Relaxed structures from a DFT study of gaseous Ni(NMe2)2; name: bis(dimethylamido)nickel

They can include metastable forms and fragments. An ion may have rearranged or come apart. Learned potentials proposed many of the starting structures.

The neutral form of Ni(NMe2)2 (4 C, 12 H, 2 N and 1 Ni atoms, triplet), relaxed in ωB97X-D3(BJ):
19
pbc="F F F"
Ni 0 0.001 0.002
C 1.442 2.461 0.203
N 0.893 1.417 -0.632
C 1.143 1.646 -2.037
H 1.011 3.455 -0.038
H 1.236 2.26 1.268
H 2.542 2.548 0.088
H 0.712 0.837 -2.649
H 2.228 1.692 -2.263
H 0.698 2.601 -2.387
C -1.114 -1.667 2.04
N -0.892 -1.417 0.635
C -1.47 -2.44 -0.206
H -0.671 -2.631 2.365
H -2.195 -1.708 2.288
H -0.663 -0.872 2.657
H -2.568 -2.518 -0.069
H -1.285 -2.224 -1.272
H -1.045 -3.442 0.008

The cation of Ni(NMe2)2 (4 C, 12 H, 2 N and 1 Ni atoms, charge +1, doublet), relaxed in ωB97X-D3(BJ):
19
pbc="F F F"
Ni 0.013 0.02 -0.009
C 1.477 2.474 0.215
N 0.917 1.451 -0.643
C 1.147 1.678 -2.055
H 1.044 3.459 -0.037
H 1.276 2.255 1.273
H 2.569 2.542 0.062
H 0.704 0.875 -2.66
H 2.231 1.727 -2.26
H 0.707 2.643 -2.36
C -1.151 -1.676 2.055
N -0.921 -1.456 0.645
C -1.474 -2.478 -0.214
H -0.731 -2.652 2.357
H -2.237 -1.71 2.255
H -0.696 -0.881 2.659
H -2.563 -2.562 -0.046
H -1.285 -2.251 -1.272
H -1.027 -3.457 0.034

The anion of Ni(NMe2)2 (4 C, 12 H, 2 N and 1 Ni atoms, charge -1, doublet), relaxed in ωB97X-D3(BJ):
19
pbc="F F F"
Ni -0.001 0.001 0.001
C 1.493 2.494 0.168
N 0.923 1.461 -0.647
C 1.171 1.721 -2.035
H 1.079 3.51 -0.061
H 1.306 2.301 1.237
H 2.603 2.59 0.04
H 0.736 0.93 -2.668
H 2.263 1.777 -2.282
H 0.737 2.695 -2.382
C -1.174 -1.72 2.035
N -0.924 -1.46 0.647
C -1.491 -2.495 -0.168
H -0.74 -2.694 2.382
H -2.266 -1.776 2.28
H -0.74 -0.929 2.668
H -2.6 -2.595 -0.04
H -1.304 -2.3 -1.237
H -1.072 -3.509 0.06
